Relaxed structures from a DFT study of an O vacancy holding one H in amorphous In-Ga-Zn oxide (In:Ga:Zn = 2:1:1)

They can include metastable forms and reference structures, such as a clean host or a free molecule. Learned potentials proposed many of the starting structures, and made any amorphous part.

A periodic cell (Ga18HIn36O98Zn18, charge +1), relaxed in HSE06:
171
Lattice="13.0742 0 0 0 13.0742 0 0 0 13.0742" pbc="T T T"
Zn 1.473 4.987 0.044
Zn 12.918 10.376 0.024
O 0.951 3.057 0.138
In 3.377 9.407 0.18
Zn 7.76 4.632 0.526
O 9.317 9.879 0.48
O 3.018 0.44 0.57
In 6.201 1.904 0.587
O 0.173 6.44 0.644
O 11.097 1.771 0.706
O 8.206 2.472 0.703
Zn 2.775 2.463 0.768
H 10.859 4.391 0.756
O 5.982 7.349 0.803
Ga 10.583 8.652 0.779
O 3.024 7.491 0.899
Zn 1.678 12.187 1.038
O 12.814 12.327 0.979
O 2.893 4.522 1.295
In 4.437 5.955 1.294
O 12.199 9.246 1.499
O 6.863 11.031 1.547
O 11.253 4.525 1.642
In 12.679 2.727 1.732
O 6.14 4.512 1.692
O 10.173 12.47 1.661
Ga 11.813 6.333 1.812
Zn 8.352 6.806 1.908
Zn 1.404 7.438 1.881
O 4.082 10.238 1.944
In 9.367 1.286 2.044
O 10.275 7.296 2.014
In 5.889 9.142 2.002
Zn 8.761 11.091 1.965
O 5.447 1.343 2.37
O 2.382 1.984 2.748
In 3.692 0.305 2.788
O 7.576 8.344 2.843
O 2.19 11.994 2.906
In 11.876 12.426 2.86
O 1.578 8.853 3.127
O 0.588 3.956 3.2
O 12.714 1.271 3.316
In 2.748 4.012 3.326
O 12.817 6.74 3.322
O 8.139 0.33 3.447
Zn 9.959 4.357 3.369
O 8.374 5.398 3.356
O 10.12 2.499 3.501
Ga 6.189 4.745 3.522
O 4.275 5.422 3.498
Ga 3.222 9.6 3.477
In 12.638 8.993 3.631
O 4.661 8.45 3.744
O 9.239 10.585 3.773
O 12.886 11.101 4.018
In 6.496 1.289 4.21
Ga 8.121 9.257 4.307
Ga 1.193 1.874 4.402
Ga 12.97 5.164 4.426
O 4.729 0.168 4.687
O 6.41 3.304 4.671
Ga 1.543 11.733 4.711
O 11.211 4.83 4.819
O 6.366 6.057 4.878
Ga 8.172 6.238 5.011
O 3.075 10.641 5.016
O 10.835 12.768 4.968
In 11.22 1.743 5.052
O 2.735 2.91 5.133
In 8.767 12.133 5.097
In 4.462 6.948 5.154
O 1.864 0.394 5.276
O 8.8 7.903 5.339
O 6.993 10.278 5.439
O 11.702 9.074 5.471
O 1.25 5.387 5.601
Zn 5.644 11.808 5.612
O 13.002 2.561 5.681
O 2.698 7.918 5.944
O 7.15 0.118 5.991
Zn 3.598 1.205 5.995
In 11.741 11.123 6.058
Zn 2.766 4.329 6.428
O 8.423 5.041 6.382
O 0.667 11.3 6.432
O 4.401 5.333 6.626
In 6.284 4.063 6.656
In 10.404 4.485 6.7
Zn 1.338 6.958 6.7
O 9.657 10.758 6.669
O 10.149 2.331 6.756
In 10.144 8.57 6.828
In 3.414 9.626 6.819
O 4.982 2.313 7.107
O 5.102 8.152 7.087
O 5.086 11.053 7.316
O 10.453 6.513 7.437
In 6.647 9.496 7.378
Zn 6.53 1.043 7.616
In 0.205 2.831 7.714
O 3.19 0.305 7.923
In 1.334 12.361 8.026
O 7.632 2.686 8.068
O 2.145 3.564 8.142
O 8.31 8.252 8.098
O 11.801 4.211 8.179
Zn 8.477 6.202 8.219
Ga 9.29 1.832 8.317
O 6.633 5.359 8.348
O 0.484 6.578 8.303
O 0.155 0.957 8.37
In 4.928 6.496 8.395
O 11.494 8.716 8.5
O 2.767 10.609 8.49
Zn 9.438 11.56 8.46
Ga 11.798 6.892 8.639
O 11.328 11.878 8.581
O 8.529 0.165 8.76
Ga 4.26 12.014 8.757
In 3.768 2.212 8.89
O 5.572 0.298 9.215
O 3.137 6.207 9.316
In 1.39 5.117 9.482
O 6.633 9.877 9.451
O 10.531 2.166 9.712
O 9.06 5.02 9.721
In 11.889 0.353 9.814
In 7.258 3.857 9.829
O 0.548 11.589 9.802
O 5.066 3.53 9.902
Ga 8.209 8.967 9.857
In 11.926 10.221 9.874
Ga 11.392 4.009 10.044
O 9.544 10.23 10.009
O 0.173 3.583 10.198
O 11.642 6.061 10.297
O 5.269 7.433 10.343
In 7.207 0.202 10.496
Zn 5.154 9.453 10.64
In 1.986 10.373 10.594
O 3.802 11.695 10.585
O 2.741 1.719 10.661
O 7.744 2.124 11.012
Ga 3.346 6.902 11.018
O 0.243 9.043 11
O 8.208 7.616 11.095
O 3.207 8.755 11.195
Zn 0.964 2.227 11.369
O 1.567 6.051 11.428
In 9.658 6.032 11.54
O 12.744 0.84 11.572
Ga 4.908 4.056 11.631
O 7.61 11.601 11.617
In 12.855 7.194 11.707
O 10.058 0.178 11.831
In 3.828 0.366 11.752
O 10.608 4.057 11.799
O 6.712 4.71 11.799
O 11.625 11.111 11.849
In 9.624 2.231 11.945
In 6.46 6.842 11.928
In 9.571 11.149 11.945
O 4.239 5.688 12.154
O 10.921 7.52 12.425
O 5.809 0.142 12.479
O 5.307 9.969 12.509
O 4.525 2.662 12.739
O 1.785 10.678 12.807
Ga 11.655 0.119 12.877
Ga 6.327 11.433 12.935

A periodic cell (Ga18HIn36O98Zn18, charge +1), relaxed in r2SCAN:
171
Lattice="13.0742 0 0 0 13.0742 0 0 0 13.0742" pbc="T T T"
Zn 1.411 4.947 0.032
O 0.918 3.03 0.135
In 3.352 9.435 0.206
In 6.229 1.9 0.525
O 9.309 9.845 0.508
O 3.029 0.42 0.559
Zn 7.807 4.684 0.585
O 11.017 1.765 0.682
O 8.194 2.574 0.748
O 0.188 6.42 0.663
O 5.926 7.442 0.71
Zn 2.735 2.428 0.767
Ga 10.624 8.655 0.822
O 3.039 7.513 0.956
Zn 1.646 12.221 1.044
O 12.804 12.34 0.969
H 6.699 7.067 1.173
O 2.856 4.49 1.269
In 4.361 5.928 1.289
O 12.226 9.314 1.488
O 6.88 11.08 1.565
O 10.178 12.474 1.617
In 12.558 2.843 1.7
O 6.127 4.677 1.684
O 11.275 4.503 1.873
Ga 11.864 6.206 1.888
O 4.084 10.347 1.941
Zn 8.637 6.672 1.962
Zn 1.415 7.387 1.958
Zn 8.784 11.121 1.956
In 9.343 1.295 2.064
O 10.428 7.349 2.143
In 5.89 9.275 2.109
O 5.472 1.375 2.335
In 3.73 0.273 2.75
O 2.426 1.952 2.741
O 7.572 8.24 2.758
O 2.178 11.986 2.904
In 11.871 12.425 2.857
O 1.58 8.92 3.08
O 12.631 1.319 3.281
O 0.668 3.864 3.309
In 2.818 3.967 3.329
O 12.963 6.714 3.349
O 8.091 0.206 3.38
Zn 10.038 4.318 3.371
O 8.394 5.333 3.411
Ga 6.224 4.791 3.525
O 4.26 5.465 3.488
Ga 3.191 9.694 3.46
In 12.631 8.993 3.623
O 9.888 2.453 3.655
O 4.647 8.527 3.736
O 9.288 10.514 3.725
O 12.881 11.111 4.037
In 6.525 1.297 4.184
Ga 8.15 9.188 4.225
Ga 1.147 1.931 4.347
Ga 13 5.122 4.472
O 6.374 3.321 4.649
O 4.727 0.184 4.664
Ga 1.522 11.767 4.716
O 11.229 4.846 4.872
O 6.372 6.105 4.873
Ga 8.188 6.2 5.043
O 3.097 10.709 5.019
O 10.807 12.73 4.972
In 11.186 1.716 5.059
In 4.45 6.978 5.131
In 8.737 12.059 5.073
O 2.747 2.905 5.156
O 1.802 0.436 5.266
O 8.814 7.876 5.312
O 6.999 10.272 5.332
O 11.713 9.069 5.485
Zn 5.623 11.811 5.562
O 12.969 2.561 5.674
O 1.195 5.342 5.749
O 2.658 7.93 5.898
O 7.146 0.113 5.977
Zn 3.573 1.211 5.963
In 11.741 11.124 6.103
Zn 2.77 4.332 6.44
O 8.401 5.014 6.425
O 0.698 11.258 6.44
O 4.398 5.341 6.601
In 6.274 4.047 6.665
In 10.407 4.469 6.73
Zn 1.336 6.977 6.732
O 9.599 10.717 6.668
O 10.167 2.319 6.797
In 10.142 8.555 6.818
In 3.397 9.636 6.794
O 5.097 8.174 7.024
O 4.991 2.299 7.099
In 6.668 9.516 7.321
O 5.106 11.06 7.276
O 10.441 6.506 7.457
Zn 6.525 1.016 7.603
In 0.228 2.832 7.686
O 3.212 0.288 7.895
In 1.343 12.372 8.013
O 7.624 2.656 8.085
O 8.291 8.243 8.082
O 2.172 3.548 8.16
O 11.84 4.233 8.203
Zn 8.448 6.206 8.218
Ga 9.287 1.806 8.325
O 0.161 0.961 8.376
O 6.607 5.358 8.373
In 4.913 6.523 8.352
O 0.508 6.639 8.358
Zn 9.422 11.539 8.443
O 11.495 8.717 8.491
O 2.78 10.607 8.493
O 11.33 11.856 8.499
Ga 11.803 6.891 8.643
Ga 4.29 11.999 8.733
O 8.524 0.137 8.763
In 3.779 2.189 8.891
O 5.57 0.303 9.223
O 3.134 6.204 9.304
O 6.631 9.912 9.416
In 1.382 5.105 9.484
O 10.527 2.14 9.715
O 9.026 5.042 9.706
In 11.874 0.328 9.799
In 7.263 3.831 9.839
Ga 8.193 8.982 9.836
O 0.535 11.602 9.799
O 5.062 3.53 9.919
In 11.912 10.215 9.869
Ga 11.419 3.956 10.041
O 9.555 10.223 9.997
O 0.195 3.56 10.23
O 11.663 6.076 10.31
O 5.239 7.528 10.261
In 7.231 0.175 10.508
O 2.718 1.647 10.647
Zn 5.131 9.562 10.628
In 1.98 10.369 10.582
O 3.887 11.61 10.577
Ga 3.321 6.923 10.995
O 0.229 9.068 11.047
O 7.704 2.113 11.085
O 8.218 7.62 11.08
O 3.183 8.757 11.231
Zn 0.96 2.177 11.377
O 1.589 6.044 11.444
In 9.725 6.044 11.49
O 12.682 0.851 11.579
Ga 4.914 4.058 11.647
O 7.582 11.517 11.592
In 3.836 0.315 11.735
O 10.588 4.067 11.725
In 12.862 7.198 11.747
O 9.983 0.16 11.815
O 6.746 4.701 11.83
In 6.436 6.803 11.756
O 11.619 11.146 11.841
In 9.63 2.25 11.996
In 9.556 11.116 11.963
O 4.318 5.755 12.128
O 10.907 7.542 12.442
O 5.824 0.119 12.463
O 5.307 9.94 12.538
O 4.506 2.671 12.747
O 1.795 10.734 12.785
Ga 11.595 0.094 12.88
Ga 6.326 11.413 12.936
Zn 12.931 10.387 13.067

A periodic cell (Ga18HIn36O98Zn18, charge +1), relaxed in HSE06:
171
Lattice="13.0742 0 0 0 13.0742 0 0 0 13.0742" pbc="T T T"
Zn 1.41 4.959 0.032
Zn 12.911 10.443 0.061
O 0.915 3.044 0.154
In 3.369 9.428 0.188
In 6.197 1.839 0.545
O 9.346 9.881 0.489
O 3.016 0.422 0.553
Zn 7.779 4.652 0.584
O 0.186 6.447 0.64
O 11.012 1.816 0.693
O 8.158 2.514 0.731
O 5.918 7.457 0.698
Zn 2.737 2.441 0.778
Ga 10.632 8.661 0.785
O 3.052 7.521 0.95
Zn 1.664 12.199 1.034
O 12.795 12.343 0.977
H 6.678 7.086 1.172
O 2.833 4.527 1.301
In 4.356 5.931 1.289
O 12.224 9.3 1.497
O 6.883 11.074 1.55
In 12.562 2.874 1.719
O 6.118 4.72 1.711
O 10.179 12.52 1.658
O 11.296 4.527 1.883
Ga 11.862 6.233 1.859
Zn 1.415 7.404 1.93
O 4.077 10.307 1.935
Zn 8.799 11.12 1.942
Zn 8.63 6.695 1.981
In 9.33 1.322 2.08
O 10.424 7.362 2.101
In 5.886 9.286 2.119
O 5.457 1.341 2.354
O 2.44 1.981 2.739
In 3.698 0.296 2.79
O 7.559 8.27 2.771
O 2.191 11.978 2.893
In 11.87 12.464 2.875
O 1.576 8.906 3.091
O 12.642 1.337 3.272
O 0.662 3.856 3.331
In 2.8 3.99 3.343
O 12.944 6.722 3.332
O 8.09 0.265 3.41
Zn 10.06 4.345 3.386
O 8.415 5.352 3.422
Ga 6.19 4.803 3.545
O 4.247 5.471 3.504
Ga 3.186 9.678 3.463
O 9.939 2.472 3.637
In 12.635 8.995 3.607
O 9.238 10.545 3.737
O 4.653 8.537 3.759
O 12.876 11.119 4.013
In 6.502 1.303 4.199
Ga 8.132 9.203 4.249
Ga 1.145 1.949 4.35
Ga 12.999 5.148 4.457
O 4.731 0.18 4.682
O 6.364 3.327 4.659
Ga 1.515 11.771 4.706
O 11.252 4.83 4.9
O 6.369 6.12 4.87
Ga 8.182 6.205 5.047
O 3.057 10.689 5.019
O 10.81 12.755 4.959
In 11.184 1.735 5.07
In 4.448 6.982 5.14
In 8.746 12.092 5.069
O 1.831 0.441 5.208
O 2.744 2.911 5.152
O 8.82 7.88 5.303
O 6.995 10.255 5.38
O 11.706 9.071 5.45
Zn 5.647 11.815 5.59
O 12.974 2.51 5.708
O 1.238 5.369 5.679
O 2.676 7.935 5.915
O 7.151 0.112 5.977
Zn 3.563 1.211 5.971
In 11.732 11.117 6.045
Zn 2.762 4.329 6.444
O 8.399 5.024 6.427
O 0.653 11.335 6.429
O 4.397 5.342 6.599
O 9.646 10.74 6.649
In 6.259 4.043 6.671
In 10.401 4.473 6.74
Zn 1.334 6.973 6.707
O 10.153 2.327 6.796
In 10.143 8.553 6.801
In 3.401 9.638 6.79
O 4.982 2.305 7.117
O 5.087 8.163 7.053
In 6.643 9.498 7.343
O 5.088 11.049 7.284
O 10.442 6.503 7.451
Zn 6.527 1.025 7.605
In 0.214 2.806 7.711
O 3.184 0.295 7.907
In 1.319 12.365 8.041
O 7.631 2.655 8.09
O 8.284 8.245 8.068
O 2.151 3.546 8.16
O 11.823 4.196 8.208
Zn 8.432 6.203 8.21
Ga 9.294 1.802 8.335
O 0.489 6.587 8.313
O 0.174 0.964 8.449
O 6.585 5.335 8.363
In 4.905 6.506 8.355
Zn 9.448 11.54 8.443
O 11.484 8.712 8.456
O 2.761 10.602 8.47
Ga 11.802 6.895 8.634
O 11.339 11.865 8.57
Ga 4.258 11.999 8.727
O 8.527 0.136 8.756
In 3.768 2.193 8.898
O 5.566 0.276 9.203
O 3.137 6.19 9.311
O 6.625 9.886 9.427
In 1.379 5.112 9.478
O 10.54 2.122 9.722
O 8.987 5.06 9.714
In 7.257 3.824 9.834
Ga 8.194 8.966 9.827
In 11.946 10.185 9.837
O 0.555 11.586 9.815
In 11.883 0.312 9.859
O 5.07 3.495 9.94
Ga 11.429 3.947 10.046
O 9.53 10.216 9.98
O 0.201 3.579 10.243
O 11.66 6.072 10.296
O 5.259 7.471 10.277
In 7.21 0.174 10.475
Zn 5.14 9.501 10.632
In 1.978 10.323 10.563
O 3.831 11.624 10.559
O 2.752 1.679 10.672
O 0.309 8.95 10.828
O 7.739 2.09 11.042
Ga 3.331 6.899 11.003
O 8.221 7.616 11.079
O 3.219 8.74 11.223
Zn 0.975 2.197 11.383
O 1.591 6.036 11.434
In 9.731 6.046 11.473
O 12.75 0.823 11.611
O 7.635 11.596 11.625
In 3.799 0.284 11.735
Ga 4.918 4.042 11.658
O 10.557 4.058 11.702
In 12.871 7.202 11.715
O 10.099 0.148 11.815
O 6.741 4.68 11.824
In 6.463 6.774 11.769
O 11.636 10.968 11.799
In 9.601 11.118 11.923
In 9.622 2.234 11.974
O 4.312 5.731 12.14
O 5.789 0.111 12.444
O 10.924 7.536 12.419
O 5.304 9.973 12.516
O 4.519 2.7 12.804
O 1.775 10.681 12.786
Ga 11.631 0.197 12.938
Ga 6.343 11.419 12.922

A periodic cell (Ga18HIn36O98Zn18, charge +1), relaxed in r2SCAN:
171
Lattice="13.0742 0 0 0 13.0742 0 0 0 13.0742" pbc="T T T"
Zn 1.491 4.958 0.014
O 0.928 3.052 0.118
In 3.363 9.432 0.185
Zn 12.887 10.37 0.176
In 6.202 1.881 0.546
Zn 7.859 4.546 0.504
O 9.266 9.818 0.502
O 3.003 0.406 0.552
O 0.25 6.451 0.627
O 11.026 1.765 0.659
O 8.198 2.489 0.687
Ga 10.591 8.631 0.699
Zn 2.734 2.429 0.765
O 6.073 7.319 0.835
O 3.073 7.509 0.926
Zn 1.651 12.184 1.03
O 12.78 12.28 0.999
O 2.906 4.49 1.264
In 4.433 5.943 1.285
H 9.784 6.456 1.303
O 12.121 9.199 1.573
O 6.865 11.102 1.571
O 10.159 12.471 1.615
In 12.567 2.845 1.688
O 6.18 4.581 1.691
O 11.278 4.5 1.796
Ga 11.97 6.155 1.849
O 10.304 7.099 1.84
Zn 7.705 6.699 1.908
Zn 1.441 7.444 1.903
O 4.065 10.354 1.923
In 5.865 9.233 1.984
Zn 8.765 11.094 1.965
In 9.333 1.294 2.06
O 5.438 1.367 2.35
O 2.385 1.952 2.73
In 3.697 0.268 2.755
O 7.547 8.391 2.815
O 2.15 11.985 2.901
In 11.822 12.42 2.903
O 1.573 8.928 3.065
O 0.63 3.917 3.24
O 12.631 1.313 3.268
In 2.762 3.99 3.32
Zn 10.006 4.386 3.286
O 8.382 5.421 3.297
O 8.102 0.247 3.412
O 12.879 6.744 3.357
Ga 6.141 4.723 3.538
O 4.26 5.428 3.482
Ga 3.207 9.679 3.452
O 9.934 2.509 3.584
O 4.632 8.493 3.687
In 12.653 8.986 3.685
O 9.277 10.562 3.756
O 12.87 11.102 4.043
In 6.493 1.274 4.197
Ga 1.152 1.899 4.346
Ga 8.121 9.259 4.291
Ga 12.977 5.115 4.468
O 4.701 0.161 4.669
O 6.373 3.293 4.669
Ga 1.514 11.745 4.718
O 11.206 4.827 4.837
O 6.366 6.125 4.783
In 11.189 1.759 5.026
Ga 8.181 6.218 4.965
O 3.098 10.696 5.011
O 10.823 12.757 4.985
O 2.747 2.882 5.13
In 4.457 6.981 5.118
In 8.745 12.103 5.103
O 1.787 0.414 5.275
O 8.797 7.889 5.303
O 6.978 10.296 5.399
O 11.705 9.071 5.513
O 1.305 5.373 5.585
Zn 5.602 11.799 5.582
O 12.983 2.593 5.653
O 2.666 7.944 5.872
O 7.123 0.111 5.984
Zn 3.56 1.192 5.97
In 11.73 11.129 6.149
O 8.368 5.013 6.343
Zn 2.801 4.317 6.408
O 0.701 11.228 6.442
O 4.428 5.336 6.588
In 6.294 4.024 6.673
In 10.357 4.441 6.69
Zn 1.367 6.95 6.683
O 9.59 10.72 6.663
O 10.116 2.292 6.75
In 10.114 8.541 6.815
In 3.39 9.634 6.801
O 5.092 8.168 7.04
O 4.984 2.286 7.089
O 5.085 11.055 7.306
O 10.411 6.47 7.418
In 6.651 9.518 7.365
Zn 6.511 1.009 7.605
In 0.225 2.801 7.694
O 3.192 0.28 7.897
In 1.328 12.349 8.021
O 7.626 2.641 8.073
O 2.179 3.542 8.117
O 11.799 4.182 8.144
O 8.272 8.227 8.085
Zn 8.455 6.188 8.191
O 0.48 6.515 8.24
O 0.113 0.92 8.346
Ga 9.289 1.774 8.311
O 6.632 5.339 8.361
In 4.944 6.508 8.36
O 11.463 8.654 8.463
O 2.76 10.604 8.498
Zn 9.425 11.511 8.456
O 11.342 11.793 8.494
Ga 11.798 6.835 8.589
O 8.513 0.109 8.744
Ga 4.256 11.99 8.756
In 3.779 2.186 8.875
O 5.544 0.297 9.222
O 3.137 6.244 9.273
In 1.415 5.092 9.453
O 6.632 9.894 9.462
O 10.55 2.084 9.69
O 9.061 4.99 9.656
In 11.902 0.257 9.837
In 7.274 3.82 9.832
Ga 8.195 8.938 9.85
In 11.938 10.125 9.842
O 0.515 11.602 9.822
O 5.067 3.521 9.9
Ga 11.419 3.936 9.985
O 9.54 10.196 9.983
O 0.205 3.522 10.142
O 11.687 6.02 10.26
O 5.291 7.448 10.311
In 7.205 0.155 10.481
O 2.719 1.677 10.629
In 1.967 10.336 10.573
O 3.839 11.624 10.601
O 0.372 8.886 10.707
Zn 5.156 9.479 10.657
O 7.761 2.074 11.026
Ga 3.37 6.908 10.987
O 8.233 7.572 11.081
O 3.249 8.756 11.218
Zn 0.965 2.203 11.363
O 1.621 6.009 11.412
In 9.734 5.987 11.45
O 12.798 0.778 11.605
Ga 4.916 4.038 11.633
O 7.641 11.574 11.634
O 10.182 0.077 11.725
In 3.823 0.344 11.727
O 10.624 4.012 11.684
In 12.9 7.178 11.663
O 6.744 4.658 11.815
In 9.672 2.186 11.919
In 6.471 6.798 11.892
O 11.637 10.791 11.86
In 9.603 11.079 11.946
O 4.307 5.715 12.139
O 10.945 7.554 12.325
O 5.81 0.118 12.447
O 5.36 9.915 12.566
O 4.497 2.637 12.724
O 1.717 10.637 12.808
Ga 11.666 0.153 12.925
Ga 6.347 11.429 12.937

A periodic cell (Ga18HIn36O98Zn18, charge +1), relaxed in HSE06:
171
Lattice="13.0742 0 0 0 13.0742 0 0 0 13.0742" pbc="T T T"
O 0.958 3.046 0.097
In 3.357 9.383 0.152
Zn 7.878 4.465 0.424
O 3.023 0.379 0.535
In 6.188 1.743 0.51
O 9.296 9.803 0.46
O 0.365 6.412 0.605
O 11.033 1.721 0.652
Zn 2.752 2.392 0.733
O 8.147 2.425 0.687
O 6.059 7.345 0.77
Ga 10.555 8.629 0.902
O 12.816 12.307 0.943
O 3.098 7.505 0.968
Zn 1.662 12.148 1.013
In 4.444 5.95 1.236
O 2.955 4.479 1.257
O 12.191 9.283 1.452
O 6.855 11.07 1.492
In 12.553 2.857 1.621
Ga 11.883 6.27 1.631
O 10.149 12.445 1.613
O 11.328 4.559 1.741
O 6.322 4.818 1.809
O 4.066 10.29 1.889
Zn 8.743 11.088 1.943
In 9.363 1.278 2.04
Zn 7.538 6.625 1.986
Zn 1.49 7.347 1.99
In 5.852 9.225 1.983
O 5.414 1.38 2.342
O 10.574 7.503 2.429
O 2.389 1.933 2.691
In 3.672 0.27 2.774
H 9.835 6.958 2.822
O 7.525 8.406 2.808
In 11.871 12.432 2.806
O 2.193 11.918 2.876
O 1.564 8.905 3.088
O 12.605 1.324 3.223
O 12.99 6.685 3.215
O 0.626 3.825 3.266
In 2.731 3.95 3.272
Zn 10.115 4.401 3.259
O 8.815 5.814 3.262
O 8.096 0.268 3.381
Ga 3.184 9.68 3.43
O 9.915 2.538 3.544
O 4.187 5.411 3.503
Ga 5.941 4.681 3.608
In 12.604 8.93 3.562
O 4.624 8.506 3.716
O 9.219 10.564 3.745
O 12.847 11.083 3.976
In 6.487 1.26 4.167
Ga 1.112 1.91 4.311
Ga 8.086 9.259 4.303
Ga 13.011 5.162 4.372
O 6.418 6.153 4.625
O 4.718 0.145 4.653
O 6.371 3.277 4.678
Ga 1.5 11.729 4.683
O 11.275 4.823 4.836
O 10.798 12.771 4.916
In 11.16 1.762 4.98
Ga 8.213 6.243 4.953
O 3.054 10.659 5.015
O 2.737 2.889 5.096
In 4.494 6.997 5.129
In 8.749 12.121 5.063
O 1.826 0.409 5.157
O 8.721 7.937 5.388
O 11.694 9.03 5.425
O 6.98 10.296 5.433
O 1.252 5.359 5.615
Zn 5.619 11.793 5.596
O 12.96 2.477 5.673
O 7.136 0.115 5.949
Zn 3.542 1.19 5.936
O 2.709 7.877 5.96
In 11.718 11.096 5.955
O 8.388 5.02 6.307
Zn 2.817 4.328 6.369
O 0.628 11.316 6.395
O 4.501 5.306 6.537
O 9.66 10.74 6.636
O 10.097 2.336 6.699
In 6.332 3.971 6.705
In 10.391 4.482 6.656
Zn 1.313 6.934 6.693
In 10.148 8.554 6.809
In 3.412 9.607 6.784
O 5.141 8.127 7.037
O 4.965 2.267 7.084
O 5.084 11.018 7.302
In 6.674 9.48 7.367
O 10.424 6.496 7.453
Zn 6.493 0.981 7.587
In 0.212 2.807 7.672
O 3.162 0.264 7.884
In 1.295 12.329 8.015
O 7.595 2.641 8.051
O 2.164 3.55 8.083
O 11.794 4.204 8.137
O 8.318 8.231 8.107
Ga 9.265 1.786 8.241
Zn 8.499 6.178 8.253
In 4.965 6.466 8.337
O 0.455 6.585 8.313
O 0.182 0.953 8.404
O 6.662 5.324 8.36
Zn 9.444 11.529 8.431
O 11.496 8.714 8.476
O 2.744 10.569 8.455
O 11.32 11.871 8.58
O 8.493 0.122 8.689
Ga 11.767 6.891 8.668
Ga 4.234 11.976 8.72
In 3.749 2.177 8.855
O 5.549 0.251 9.19
O 3.16 6.191 9.229
In 1.399 5.095 9.417
O 6.645 9.836 9.449
O 10.509 2.105 9.614
O 9.066 4.952 9.721
In 11.842 0.361 9.791
In 7.27 3.804 9.838
O 0.545 11.512 9.783
O 5.061 3.486 9.879
Ga 8.23 8.929 9.861
In 11.903 10.213 9.859
Ga 11.367 3.927 9.956
O 9.555 10.205 10.004
O 0.174 3.56 10.119
O 5.294 7.387 10.317
In 7.211 0.155 10.44
O 11.578 6.138 10.358
O 3.796 11.623 10.548
O 2.735 1.695 10.638
Zn 5.155 9.405 10.614
In 1.981 10.309 10.558
Ga 3.367 6.854 10.945
O 7.742 2.064 11.014
O 8.298 7.582 11.109
O 0.15 9.016 11.102
O 3.198 8.702 11.163
Zn 0.94 2.223 11.325
O 1.601 6.01 11.347
O 12.734 0.827 11.539
Ga 4.891 4.006 11.608
O 7.616 11.563 11.58
O 10.058 0.138 11.749
In 3.772 0.29 11.7
O 10.677 3.934 11.678
In 9.675 5.855 11.663
O 6.687 4.65 11.797
In 12.863 7.125 11.751
O 11.616 11.123 11.839
In 9.646 2.18 11.938
In 6.531 6.785 11.864
In 9.57 11.119 11.946
O 4.24 5.662 12.124
O 5.765 0.063 12.392
O 5.31 9.896 12.494
Ga 11.654 0.067 12.83
O 4.537 2.64 12.751
O 1.797 10.66 12.752
O 11.004 7.138 12.917
Ga 6.316 11.38 12.866
Zn 12.927 10.307 13.021
Zn 1.547 4.944 13.05
